Relaxed surfaces of CuS (R-3m)

Miller indices refer to the conventional cell with roughly a = 3.7 Å, c = 50.9 Å. A slab's termination, or an adsorbate's site, needn't be the most stable one. Unless it was free, the lattice is the bulk crystal's, which may come from another functional.

A (0001) slab (6 Cu and 6 S atoms), relaxed in r2SCAN with the first 4 atoms held:
12
Lattice="3.7092 0 0 -1.8546 3.2123 0 0 0 28.9103" pbc="T T F"
Cu 1.855 1.071 12.468
S 0 2.142 13.11
Cu 0 2.142 15.343
S 0 0 16.106
S 0 0 7.138
Cu 1.855 1.071 7.684
Cu 0 0 9.456
S 1.855 1.071 10.189
S 0 0 18.193
Cu 1.855 1.071 19.007
Cu 0 2.142 21.221
S 1.855 1.071 21.289

A (0001) slab (6 Cu and 6 S atoms), relaxed in r2SCAN:
12
Lattice="3.7092 0 0 -1.8546 3.2123 0 0 0 29.4794" pbc="T T F"
Cu 0 0 7.62
S 1.855 1.071 7.584
Cu 1.855 1.071 9.923
S 0 2.142 10.707
Cu 0 2.142 12.921
S 0 0 13.687
S 0 0 15.792
Cu 1.855 1.071 16.558
S 1.855 1.071 18.772
Cu 0 2.142 19.557
Cu 0 0 21.859
S 0 2.142 21.895
